Relaxed structures from a DFT study of an O vacancy near the interface of amorphous Al2O3 on amorphous In3GaZn2O8

They can include metastable forms and reference structures, such as a clean host or a free molecule. Learned potentials proposed many of the starting structures, and made any amorphous part.

A periodic cell (Al52Ga10In30O157Zn20), relaxed in r2SCAN:
269
Lattice="11 0 0 0 11 0 0 0 26.1985" pbc="T T T"
O 0.341 10.086 0.19
O 7.605 9.499 0.264
In 8.268 3.53 0.356
Zn 3.954 0.359 0.488
O 5.573 7.166 0.612
In 2.547 3.744 0.663
O 9.252 5.153 1.05
Zn 7.376 0.317 1.097
Ga 5.726 5.309 1.098
In 3.491 7.506 1.095
In 9.464 9.085 1.085
O 5.982 3.286 1.181
O 1.349 7.774 1.16
O 3.841 5.25 1.424
In 0.11 6.062 1.412
Zn 10.99 2.419 1.62
O 9.091 2.162 1.671
O 3.353 9.749 1.659
O 3.324 2.06 1.876
Zn 1.428 9.853 1.895
O 1.009 3.949 2.273
O 5.945 0.142 2.426
O 9.455 7.485 2.415
O 8.849 10.552 2.525
O 0.858 0.81 2.551
Zn 8.467 5.73 2.736
In 5.323 2.124 2.778
O 6.538 5.682 2.783
O 3.95 7.297 3.157
Ga 2.364 1.569 3.42
Zn 4.113 5.208 3.422
Ga 10.33 0.093 3.508
Zn 8.857 2.742 3.511
In 4.295 9.494 3.522
O 0.584 6.515 3.603
O 0.25 9.454 3.59
O 7.155 1.998 3.945
O 9.441 4.5 4.018
Ga 10.212 7.74 4.118
O 3.599 0.42 4.237
O 4.717 3.549 4.198
O 6.14 8.951 4.234
In 7.253 10.72 4.201
In 0.654 4.438 4.311
Zn 2.324 7.149 4.276
O 10.028 1.517 4.578
In 6.418 6.917 4.592
O 2.657 5.312 4.826
O 1.787 2.581 4.861
O 8.552 7.148 5.013
O 2.954 8.756 5.197
Zn 1.182 9.511 5.346
O 8.87 10.178 5.55
In 6.316 2.918 5.623
O 6.86 5.026 5.696
O 10.863 8.113 5.888
Zn 4.32 0.522 6.032
O 6.36 0.516 6.006
In 8.968 5.002 6.069
In 3.154 3.899 6.18
O 0.119 4.857 6.299
O 5.142 6.94 6.276
In 9.166 1.066 6.465
Zn 1.194 1.598 6.496
O 4.528 2.392 6.611
O 8.137 2.97 6.745
In 8.894 8.422 6.846
O 1.182 10.668 6.843
Zn 0.405 6.579 7.059
In 3.883 8.288 7.109
Zn 5.859 5.498 7.329
O 10.632 2.001 7.49
O 4.295 10.327 7.602
O 2.131 2.845 7.718
O 9.381 6.441 7.656
O 1.794 7.775 7.857
O 7.172 8.747 7.977
In 6.431 10.769 8.01
O 4.175 4.724 8.08
Ga 0.939 9.484 8.201
O 8.368 0.558 8.37
In 3.996 2.555 8.7
In 7.78 2.779 8.847
O 10.182 9.163 8.778
O 5.948 1.72 8.918
O 6.837 4.831 8.917
In 0.389 3.026 9.084
Zn 8.65 5.602 9.248
O 4.365 8.052 9.232
O 9.451 3.851 9.692
Zn 2.296 7.509 9.803
O 1.812 9.666 9.828
In 6.562 8.168 9.906
In 3.949 10.123 9.869
O 3.25 1.093 10.006
In 4.831 5.202 10.055
In 9.272 0.068 10.159
O 6.074 10.211 10.184
Ga 10.166 8.052 10.326
O 10.849 1.353 10.37
O 1.845 3.739 10.377
O 8.51 7.205 10.402
O 0.541 6.907 10.6
Zn 1.485 0.44 10.665
O 4.636 3.251 10.723
Zn 5.962 1.645 10.926
O 7.957 1.662 10.864
O 3.21 6.312 11.051
O 6.018 6.504 11.149
O 9.862 9.514 11.508
Ga 2.998 2.743 11.56
In 9.243 2.939 11.837
In 1.435 5.309 11.832
O 3.72 9.537 12.005
Zn 7.877 6.374 12.13
O 2.089 1.291 12.322
In 4.484 7.484 12.295
O 10.852 3.998 12.405
O 7.943 4.513 12.571
O 5.302 1.232 12.684
O 6.24 8.579 12.672
O 2.894 4.076 12.843
Zn 5.511 10.35 12.789
O 10.002 1.393 13.295
Ga 9.91 8.959 13.289
O 8.691 7.56 13.483
Ga 0.82 1.432 13.603
In 2.448 9.469 13.647
O 0.613 8.379 13.728
O 0.902 5.662 14.005
O 3.395 7.529 14.004
Al 10.95 4.22 14.132
Ga 5.873 2.052 14.205
O 5.668 3.897 14.229
Al 7.521 4.209 14.261
Zn 3.836 4.492 14.361
O 7.683 2.407 14.469
In 7.119 8.5 14.576
O 1.304 10.95 14.586
O 0.914 2.879 14.734
O 6.333 10.45 14.672
O 9.392 9.914 14.813
Al 0.738 7.084 14.94
O 9.425 4.498 14.983
In 9.12 1.066 15.209
O 7.262 5.699 15.338
O 3.043 9.38 15.725
O 10.19 7.243 15.849
O 5.222 1.567 15.927
O 4.032 5.76 15.902
Al 8.957 5.951 15.933
Al 3.624 7.631 15.854
O 5.602 7.678 15.94
O 1.903 6.878 16.219
Al 6.122 0.056 16.289
O 2.984 3.517 16.293
Al 9.746 8.949 16.3
Al 1.8 10.519 16.282
Al 5.755 5.847 16.384
Al 1.204 2.637 16.491
O 8.061 8.462 16.619
O 10.365 2.054 16.688
Al 2.356 5.186 16.697
O 7.804 0.387 16.798
O 2.026 1.139 16.898
O 0.257 9.716 16.948
Al 4.515 2.86 16.962
O 0.621 4.302 17.055
O 5.716 4.173 17.218
Al 9.754 3.56 17.417
O 5.473 9.845 17.398
O 8.863 5.139 17.508
Al 6.519 8.277 17.488
O 8.014 2.867 17.845
O 3.832 7.751 17.867
O 6.601 6.408 17.962
Al 7.244 4.445 18.111
O 2.562 10.252 18.226
Al 7.889 1.21 18.359
Al 4.064 9.405 18.354
O 4.184 2.024 18.463
O 2.521 5.303 18.453
Al 2.513 1.13 18.731
Al 0.797 9.621 18.687
O 1.404 2.573 18.844
Al 2.678 6.966 18.947
Al 1.08 4.372 19.09
O 6.444 0.598 19.194
O 10.161 3.486 19.208
O 1.29 7.996 19.16
O 6.811 8.559 19.248
O 10.118 9.098 19.307
O 9.298 0.877 19.387
O 0.001 5.747 19.468
O 0.764 0.21 19.578
Al 10.857 1.85 19.561
Al 7.182 6.822 19.688
O 7.467 4.739 19.87
Al 10.631 7.438 19.923
Al 5.041 1.542 19.977
Al 9.399 5.034 19.992
O 8.889 6.807 20.055
O 4.503 9.372 20.147
Al 6.352 9.995 20.314
Al 9.433 10.353 20.302
O 3.325 0.88 20.419
O 3.39 6.797 20.55
O 1.797 4.323 20.914
O 5.889 6.4 20.854
O 5.868 2.841 20.981
O 7.93 10.238 21.127
O 0.398 1.904 21.305
Al 6.094 4.651 21.308
Al 4.789 7.777 21.289
O 5.526 0.37 21.419
Al 0.918 0.194 21.478
Al 3.767 10.481 21.523
Al 2.905 5.51 21.643
O 0.127 7.429 21.631
O 2.043 9.837 21.575
O 9.782 4.625 21.676
O 10.379 10.41 21.766
O 6.141 8.779 21.958
Al 1.339 3.1 22.102
O 4.32 4.577 22.195
Al 6.418 1.69 22.318
Al 1.668 8.16 22.406
Al 0.092 5.76 22.549
O 3.602 8.297 22.579
O 8.092 2.234 22.734
Al 7.489 9.567 22.706
O 7.15 4.841 22.812
O 1.872 6.316 22.819
O 2.726 2.399 23.011
Al 8.741 3.991 22.963
O 0.626 4.054 23.348
O 3.952 10.908 23.348
O 0.964 0.413 23.481
Al 4.08 3.415 23.512
O 8.935 8.912 23.51
Al 10.417 10.012 23.466
O 6.971 0.076 23.65
O 5.531 2.399 23.727
O 9.881 5.928 23.831
Al 2.611 0.855 23.917
O 0.705 8.802 23.871
O 4.984 6.429 24.039
Al 6.534 5.775 24.212
Al 4.141 7.907 24.198
Al 8.34 1.323 24.276
Al 9.243 7.391 24.446
Al 5.33 10.82 24.525
O 9.758 0.317 24.604
O 9.272 3.428 24.615
O 5.42 9.06 24.787
O 7.547 7.093 24.875
Al 0.004 3.916 24.968
O 3.976 3.462 25.297
O 2.812 8.062 25.331
Al 0.486 0.653 25.376
O 6.547 4.579 25.526
O 2.31 0.71 25.607
Al 5.696 2.828 25.585
Al 1.018 8.418 25.626
O 7.311 1.76 25.696
O 10.268 7.752 25.832
O 0.356 2.373 25.868
Al 6.569 8.234 25.857
O 1.006 4.973 25.983

A periodic cell (Al52Ga10In30O157Zn20), relaxed in r2SCAN:
269
Lattice="11 0 0 0 11 0 0 0 26.1985" pbc="T T T"
O 7.636 9.557 0.201
O 0.433 10.054 0.167
In 8.324 3.516 0.346
O 5.437 7.276 0.307
In 2.552 3.747 0.657
Zn 3.754 0.272 0.757
Zn 7.492 0.401 1.006
O 9.191 5.201 0.981
Ga 5.743 5.439 0.95
O 6.154 3.465 1.051
In 3.442 7.476 1.135
In 9.405 9.014 1.104
O 1.3 7.708 1.157
O 5.584 0.581 1.276
O 3.872 5.268 1.345
In 0.091 5.985 1.448
O 9.099 2.058 1.594
Zn 0.014 2.331 1.616
O 3.267 9.637 1.772
O 3.216 2.078 1.873
Zn 1.332 9.706 1.973
O 0.927 3.942 2.229
O 9.44 7.433 2.421
In 5.326 2.2 2.539
O 8.775 10.509 2.531
O 0.846 0.753 2.572
O 6.504 5.858 2.631
Zn 8.422 5.688 2.719
O 3.893 7.227 3.196
Zn 4.168 5.196 3.394
Ga 10.293 0.056 3.495
Ga 2.363 1.523 3.466
Zn 8.755 2.629 3.467
O 0.533 6.444 3.619
O 0.178 9.402 3.621
In 4.127 9.367 3.69
O 7.039 1.73 3.757
O 4.819 3.518 4.021
O 9.344 4.402 3.961
O 6.129 9 3.962
Ga 10.171 7.674 4.149
O 3.655 0.389 4.213
In 0.6 4.349 4.294
Zn 2.259 7.043 4.36
In 7.318 10.627 4.35
In 6.413 6.948 4.542
O 9.915 1.462 4.559
O 2.654 5.2 4.752
O 1.746 2.523 4.884
O 8.512 7.135 5.021
O 2.848 8.672 5.276
Zn 1.084 9.477 5.407
In 6.277 2.853 5.501
O 6.801 4.992 5.609
O 8.892 10.12 5.665
O 10.839 8.036 5.912
O 6.349 0.505 6.041
In 8.916 4.942 6.045
Zn 4.308 0.535 6.056
In 3.048 3.954 6.279
O 0.086 4.829 6.259
O 5.185 7.022 6.251
In 9.186 1.039 6.521
O 4.48 2.437 6.546
Zn 1.196 1.569 6.554
O 8.074 2.926 6.68
In 8.888 8.36 6.933
O 1.086 10.649 6.889
Zn 0.374 6.522 7.099
In 3.859 8.255 7.187
Zn 5.842 5.492 7.262
O 10.609 2.098 7.462
O 4.279 10.323 7.623
O 9.349 6.364 7.657
O 2.11 2.821 7.778
O 1.762 7.733 7.915
O 7.157 8.752 8.038
O 4.138 4.765 8.052
In 6.427 10.763 8.06
Ga 0.903 9.443 8.248
O 8.361 0.588 8.427
In 4.008 2.55 8.681
In 7.756 2.792 8.818
O 10.151 9.107 8.81
O 5.931 1.716 8.918
O 6.795 4.833 8.883
In 0.343 3.037 9.118
Zn 8.595 5.604 9.271
O 4.36 8.046 9.288
O 9.405 3.856 9.736
Zn 2.262 7.511 9.866
O 1.792 9.665 9.861
In 3.923 10.14 9.884
O 3.221 1.119 10.015
In 4.805 5.245 10.029
In 6.55 8.169 9.962
In 9.2 0.086 10.257
O 6.052 10.224 10.268
O 10.802 1.364 10.394
O 1.783 3.753 10.415
O 8.496 7.189 10.45
Ga 10.146 8.048 10.383
Zn 1.443 0.447 10.656
O 4.608 3.284 10.698
O 0.525 6.917 10.691
Zn 5.939 1.729 10.936
O 7.916 1.708 10.927
O 3.196 6.311 11.093
O 6.011 6.475 11.201
Ga 2.976 2.738 11.534
O 9.859 9.515 11.566
In 9.231 2.986 11.863
In 1.418 5.31 11.874
O 3.732 9.532 12.013
Zn 7.865 6.402 12.184
O 2.077 1.279 12.317
In 4.483 7.478 12.321
O 10.803 4.063 12.508
Zn 5.565 10.358 12.643
O 5.265 1.236 12.675
O 7.973 4.556 12.694
O 6.265 8.573 12.681
O 2.872 4.05 12.845
O 10.005 1.432 13.325
Ga 9.947 8.955 13.336
Ga 0.826 1.454 13.598
O 8.719 7.557 13.557
In 2.474 9.506 13.655
O 0.649 8.393 13.782
O 3.403 7.584 14.038
O 0.964 5.664 14.099
Ga 5.868 1.983 14.206
Al 10.998 4.231 14.228
O 5.596 3.846 14.261
Al 7.371 4.184 14.285
Zn 3.764 4.445 14.392
O 7.668 2.422 14.506
In 7.158 8.586 14.567
O 6.375 10.535 14.634
O 1.302 10.968 14.587
O 0.984 2.877 14.752
O 9.418 9.933 14.853
Al 0.781 7.108 14.996
In 9.153 1.098 15.228
O 9.61 4.437 15.32
O 7.307 5.635 15.39
O 3.071 9.427 15.784
O 4.049 5.794 15.901
O 10.23 7.273 15.902
Al 3.641 7.669 15.866
O 5.631 7.695 15.914
O 5.239 1.577 15.958
Al 8.986 5.996 16
Al 6.159 0.084 16.271
O 3.039 3.552 16.303
O 1.943 6.931 16.281
Al 9.775 8.973 16.344
Al 1.798 10.557 16.259
Al 5.765 5.87 16.38
Al 1.274 2.648 16.501
O 8.075 8.469 16.625
O 10.448 2.056 16.716
Al 2.417 5.237 16.735
O 7.832 0.407 16.804
O 2.139 1.159 16.878
Al 4.571 2.901 16.957
O 0.311 9.741 16.968
O 0.738 4.326 17.087
Al 9.806 3.66 17.247
O 5.737 4.214 17.225
O 5.493 9.886 17.365
Al 6.504 8.296 17.453
O 8.916 5.25 17.618
O 8.051 2.943 17.72
O 3.902 7.793 17.904
O 6.611 6.429 17.952
Al 7.284 4.503 18.078
Al 7.886 1.314 18.31
Al 4.09 9.465 18.336
O 2.572 10.328 18.343
O 4.239 2.115 18.49
O 2.609 5.337 18.499
Al 2.643 1.213 18.679
Al 0.865 9.611 18.709
O 1.444 2.542 18.848
Al 1.12 4.388 19.05
Al 2.818 6.987 19.042
O 10.213 3.537 19.107
O 6.433 0.691 19.159
O 1.407 8.009 19.238
O 6.764 8.583 19.197
O 10.172 9.057 19.228
O 9.239 0.993 19.377
O 0.072 5.78 19.444
Al 10.838 1.9 19.497
O 0.522 0.155 19.645
Al 7.233 6.901 19.634
O 7.5 4.755 19.838
Al 9.445 5.062 19.883
Al 10.673 7.444 19.896
Al 5.069 1.595 20.015
O 8.927 6.835 20.014
O 4.574 9.554 20.106
Al 6.383 10.094 20.166
Al 9.592 10.428 20.155
O 3.371 0.9 20.411
O 3.559 6.796 20.655
O 8.029 10.044 20.826
O 5.893 2.958 20.919
O 1.85 4.327 20.891
O 6.076 6.5 20.93
Al 6.238 4.723 21.24
O 0.375 1.96 21.273
Al 3.489 10.328 21.321
O 1.811 9.805 21.437
Al 0.78 0.251 21.517
O 5.821 0.492 21.511
O 9.85 4.659 21.588
O 0.086 7.449 21.63
Al 2.936 5.497 21.657
Al 4.924 7.6 21.728
O 10.221 10.515 21.842
Al 1.344 3.128 22.07
Al 6.585 1.943 22.238
O 6.163 9.008 22.177
O 4.356 4.618 22.269
Al 1.61 8.166 22.374
Al 0.08 5.778 22.488
Al 7.873 9.582 22.476
O 3.516 8.499 22.55
O 8.227 2.38 22.713
O 7.216 4.908 22.768
O 1.869 6.347 22.778
O 2.729 2.415 22.979
Al 8.88 4.182 23.016
O 3.929 10.925 23.006
Al 5.609 10.435 23.245
O 0.641 4.087 23.325
O 1.04 0.411 23.44
O 7.324 0.005 23.493
Al 4.106 3.374 23.484
O 5.084 6.843 23.484
O 9.091 8.838 23.454
Al 10.476 10.014 23.512
O 5.591 2.421 23.65
O 9.749 5.887 23.719
Al 2.714 0.835 23.809
O 0.765 8.816 23.871
Al 6.491 5.947 24.028
Al 8.457 1.352 24.2
Al 4.074 8.123 24.215
Al 9.212 7.359 24.438
O 9.873 0.346 24.628
O 9.393 3.433 24.647
O 5.322 9.347 24.695
O 7.473 7.239 24.762
Al 0.122 3.826 24.971
O 4.009 3.349 25.278
O 6.36 4.778 25.318
O 2.786 8.016 25.345
Al 0.636 0.59 25.375
O 2.531 0.558 25.498
O 7.345 1.88 25.521
Al 5.816 2.993 25.455
Al 1.002 8.386 25.636
Al 6.503 8.447 25.716
O 10.251 7.741 25.79
O 0.577 2.311 25.863
O 1.025 4.968 25.957

A periodic cell (Al52Ga10In30O157Zn20, charge +1, net moment 1 μB), relaxed in r2SCAN:
269
Lattice="11 0 0 0 11 0 0 0 26.1985" pbc="T T T"
O 7.625 9.539 0.246
O 0.358 10.059 0.206
In 8.274 3.549 0.352
O 5.564 7.209 0.625
Zn 3.881 0.276 0.719
In 2.55 3.741 0.661
Zn 7.467 0.394 1.062
O 6.024 3.383 1.138
O 9.237 5.149 1.074
Ga 5.737 5.359 1.09
In 3.468 7.472 1.124
In 9.433 9.035 1.083
O 1.313 7.724 1.169
O 3.844 5.252 1.421
In 0.105 6.01 1.435
O 9.061 2.098 1.63
Zn 10.977 2.381 1.626
O 5.622 0.376 1.682
O 3.275 9.652 1.76
O 3.241 2.093 1.901
Zn 1.355 9.742 1.948
O 0.949 3.944 2.268
O 9.438 7.462 2.429
O 0.834 0.782 2.574
O 8.785 10.513 2.566
In 5.292 2.169 2.673
O 6.528 5.713 2.786
Zn 8.458 5.697 2.771
O 3.912 7.242 3.21
Zn 4.125 5.186 3.436
Ga 10.309 0.069 3.499
Ga 2.346 1.537 3.454
Zn 8.776 2.654 3.495
O 0.544 6.467 3.627
O 0.206 9.423 3.624
In 4.171 9.398 3.636
O 7.066 1.783 3.845
O 9.377 4.406 4.022
O 4.765 3.521 4.149
Ga 10.179 7.699 4.144
O 6.136 8.993 4.056
O 3.623 0.393 4.232
In 0.618 4.379 4.315
Zn 2.273 7.079 4.332
In 7.328 10.644 4.333
O 9.927 1.457 4.583
In 6.421 6.931 4.576
O 2.646 5.242 4.815
O 1.759 2.535 4.89
O 8.521 7.139 5.027
O 2.883 8.702 5.257
Zn 1.113 9.48 5.399
In 6.301 2.854 5.57
O 6.839 4.982 5.673
O 8.888 10.12 5.667
O 10.846 8.05 5.907
O 6.35 0.478 6.039
Zn 4.313 0.509 6.054
In 8.944 4.925 6.088
In 3.109 3.902 6.241
O 0.104 4.836 6.284
O 5.173 6.976 6.258
In 9.215 1.021 6.54
Zn 1.203 1.58 6.556
O 4.51 2.389 6.592
O 8.095 2.903 6.72
In 8.9 8.356 6.926
O 1.079 10.658 6.879
Zn 0.392 6.535 7.088
In 3.872 8.251 7.16
Zn 5.854 5.478 7.298
O 10.619 2.126 7.453
O 4.287 10.3 7.605
O 9.362 6.364 7.668
O 2.133 2.819 7.766
O 1.784 7.741 7.881
O 7.159 8.719 8.011
In 6.44 10.744 8.046
O 4.159 4.738 8.061
Ga 0.919 9.448 8.237
O 8.381 0.548 8.426
In 4.011 2.536 8.705
In 7.767 2.769 8.848
O 10.171 9.088 8.779
O 5.948 1.701 8.921
O 6.813 4.815 8.905
In 0.369 3.021 9.131
Zn 8.618 5.581 9.284
O 4.371 8.03 9.255
O 9.42 3.831 9.725
Zn 2.271 7.505 9.842
O 1.812 9.637 9.846
In 3.952 10.104 9.885
O 3.263 1.068 9.998
In 4.809 5.215 10.048
In 6.561 8.159 9.95
O 6.08 10.208 10.201
In 9.231 0.087 10.257
O 10.863 1.306 10.329
O 1.826 3.751 10.4
O 8.498 7.187 10.424
Ga 10.151 8.035 10.357
O 0.524 6.894 10.632
Zn 1.503 0.429 10.664
O 4.62 3.256 10.708
Zn 5.939 1.647 10.935
O 7.932 1.681 10.904
O 3.201 6.313 11.067
O 6.008 6.484 11.168
O 9.847 9.505 11.525
Ga 2.993 2.764 11.573
In 9.196 2.974 11.89
In 1.424 5.316 11.865
O 3.731 9.535 12.01
Zn 7.863 6.398 12.168
O 2.091 1.304 12.312
In 4.485 7.474 12.316
O 10.826 4.016 12.434
O 7.934 4.547 12.618
O 5.286 1.239 12.691
O 6.25 8.578 12.667
Zn 5.512 10.353 12.795
O 2.903 4.092 12.852
O 10.001 1.389 13.273
Ga 9.921 8.967 13.312
O 8.7 7.571 13.509
Ga 0.819 1.448 13.59
In 2.455 9.486 13.649
O 0.625 8.39 13.728
O 0.907 5.673 14.03
O 3.391 7.549 14.015
Ga 5.884 2.059 14.2
Al 10.945 4.238 14.162
O 5.669 3.904 14.258
Al 7.51 4.225 14.301
O 7.699 2.42 14.448
Zn 3.833 4.489 14.384
In 7.127 8.523 14.582
O 1.306 10.969 14.575
O 0.919 2.889 14.724
O 6.344 10.471 14.667
O 9.403 9.934 14.823
Al 0.751 7.106 14.953
O 9.436 4.502 15.054
In 9.14 1.085 15.206
O 7.271 5.721 15.359
O 3.058 9.412 15.727
O 5.242 1.589 15.926
O 4.04 5.791 15.906
O 10.206 7.273 15.861
Al 3.632 7.661 15.861
O 5.61 7.708 15.94
Al 8.962 5.996 15.959
O 1.915 6.913 16.233
Al 6.14 0.081 16.287
O 3.002 3.547 16.273
Al 9.76 8.976 16.316
Al 1.811 10.551 16.269
Al 5.758 5.88 16.394
Al 1.22 2.662 16.48
O 8.073 8.477 16.624
O 10.383 2.079 16.683
Al 2.371 5.217 16.697
O 7.825 0.411 16.789
O 2.05 1.169 16.883
Al 4.538 2.895 16.944
O 0.278 9.747 16.944
O 0.645 4.332 17.036
O 5.728 4.208 17.222
Al 9.771 3.607 17.378
O 5.488 9.876 17.398
O 8.884 5.195 17.542
Al 6.526 8.304 17.489
O 8.033 2.913 17.814
O 3.849 7.783 17.872
O 6.606 6.443 17.967
Al 7.257 4.486 18.109
O 2.582 10.295 18.234
Al 7.913 1.258 18.336
Al 4.077 9.438 18.349
O 4.201 2.068 18.446
O 2.543 5.33 18.453
Al 2.544 1.176 18.706
Al 0.825 9.652 18.678
O 1.425 2.603 18.835
Al 2.698 6.993 18.953
Al 1.095 4.404 19.079
O 6.463 0.652 19.166
O 10.189 3.527 19.177
O 1.32 8.037 19.173
O 6.813 8.595 19.247
O 10.142 9.131 19.288
O 9.314 0.929 19.376
O 0.031 5.792 19.448
Al 10.874 1.892 19.547
O 0.759 0.235 19.577
Al 7.2 6.864 19.685
O 7.481 4.787 19.865
Al 9.422 5.076 19.947
Al 10.65 7.476 19.913
Al 5.066 1.602 19.955
O 8.909 6.849 20.044
O 4.524 9.419 20.149
Al 6.373 10.058 20.277
Al 9.482 10.401 20.274
O 3.345 0.938 20.401
O 3.409 6.837 20.561
O 5.891 2.906 20.95
O 1.816 4.356 20.913
O 5.914 6.46 20.867
O 7.964 10.246 21.065
O 0.42 1.932 21.301
Al 6.13 4.706 21.292
Al 4.806 7.825 21.31
O 5.571 0.437 21.394
Al 0.936 0.226 21.456
Al 3.778 10.539 21.471
O 9.835 4.658 21.626
Al 2.92 5.546 21.647
O 0.133 7.469 21.63
O 2.064 9.879 21.569
O 10.395 10.46 21.773
O 6.143 8.845 22.005
Al 1.351 3.134 22.094
O 4.338 4.618 22.204
Al 6.488 1.772 22.266
Al 1.68 8.189 22.399
Al 0.089 5.789 22.518
O 3.596 8.317 22.598
Al 7.565 9.596 22.645
O 8.139 2.339 22.708
O 7.176 4.912 22.795
O 1.862 6.336 22.819
O 2.729 2.422 23.023
Al 8.815 4.143 22.988
O 0.62 4.073 23.348
O 3.981 10.938 23.283
O 1.01 0.425 23.53
Al 4.095 3.432 23.49
O 8.975 8.928 23.481
Al 10.441 10.04 23.468
O 7.064 0.111 23.579
O 5.552 2.42 23.685
O 9.763 5.902 23.748
Al 2.663 0.869 23.918
O 0.723 8.82 23.875
O 4.981 6.49 24.058
Al 8.444 1.45 24.247
Al 6.539 5.85 24.174
Al 4.118 7.95 24.224
Al 5.429 10.822 24.303
Al 9.225 7.403 24.412
O 9.797 0.351 24.614
O 9.332 3.38 24.628
O 7.527 7.171 24.861
O 5.365 9.147 24.851
Al 0.072 3.829 24.975
O 4.01 3.454 25.289
Al 0.56 0.601 25.391
O 2.798 8.057 25.367
Al 5.768 2.949 25.511
O 6.591 4.644 25.469
O 2.456 0.624 25.622
O 7.307 1.832 25.617
Al 1.007 8.392 25.626
O 10.26 7.731 25.799
O 0.478 2.321 25.892
Al 6.553 8.292 25.867
O 1.004 4.946 25.979
